Relaxed point defects in ZrCuSi2 (P4/nmm)

Each is one defect in a periodic cell, named by the atoms that it adds and removes. Nearby atoms may have rearranged, and its site needn't be the most stable one. Unless it was free, the lattice is the bulk crystal's, which may come from another functional.

One Cu vacancy (Cu15Si32Zr16), relaxed in r2SCAN:
63
Lattice="-7.3719 -7.3719 0 0 7.3719 9.11 -14.7437 14.7437 18.2199" pbc="T T T"
Si -8.309 -4.597 3.024
Si -4.607 -0.929 3.052
Cu -8.293 -2.764 4.555
Cu -6.452 -0.923 4.555
Cu -4.607 0.921 4.555
Cu -2.763 2.766 4.555
Si -6.458 0.921 6.058
Si -2.754 4.592 6.086
Zr -11.979 -0.92 6.95
Zr -8.307 -0.908 6.967
Zr -8.307 2.751 6.967
Zr -4.607 2.755 6.966
Si -11.979 0.921 9.103
Si -8.3 0.921 9.112
Si -10.141 2.763 9.106
Si -6.449 2.76 9.114
Si -8.293 4.607 9.11
Si -4.607 4.6 9.108
Si -6.446 6.452 9.106
Si -2.769 6.452 9.106
Zr -10.15 4.621 11.253
Zr -6.437 4.594 11.253
Zr -6.441 8.293 11.254
Zr -2.773 8.293 11.254
Si -15.649 2.775 12.134
Si -8.277 6.44 12.134
Si -11.979 2.772 12.162
Si -11.979 6.547 12.302
Cu -15.665 4.607 13.665
Cu -11.979 4.614 13.673
Cu -13.854 6.419 13.665
Cu -10.105 6.419 13.665
Cu -8.3 8.293 13.657
Cu -6.452 10.138 13.665
Cu -10.105 10.168 13.665
Si -13.726 8.293 15.028
Si -10.233 8.293 15.028
Si -10.126 11.995 15.196
Si -6.46 11.963 15.196
Zr -19.351 6.459 16.076
Zr -15.651 6.464 16.077
Zr -15.651 10.123 16.077
Zr -11.979 10.135 16.059
Si -19.351 8.293 18.227
Si -15.658 8.293 18.222
Si -17.51 10.131 18.224
Si -13.817 10.134 18.216
Si -15.665 11.979 18.22
Si -11.979 11.986 18.218
Si -13.82 13.827 18.224
Si -10.138 13.827 18.224
Zr -17.522 11.965 20.363
Zr -13.809 11.993 20.363
Zr -13.821 15.665 20.38
Zr -10.137 15.665 20.38
Si -15.681 13.812 21.243
Si -19.351 10.04 21.412
Cu -19.351 11.972 22.783
Cu -17.506 13.82 22.775
Cu -15.658 15.665 22.767
Cu -13.854 17.54 22.775
Si -17.501 15.665 24.278
Si -13.832 19.367 24.306
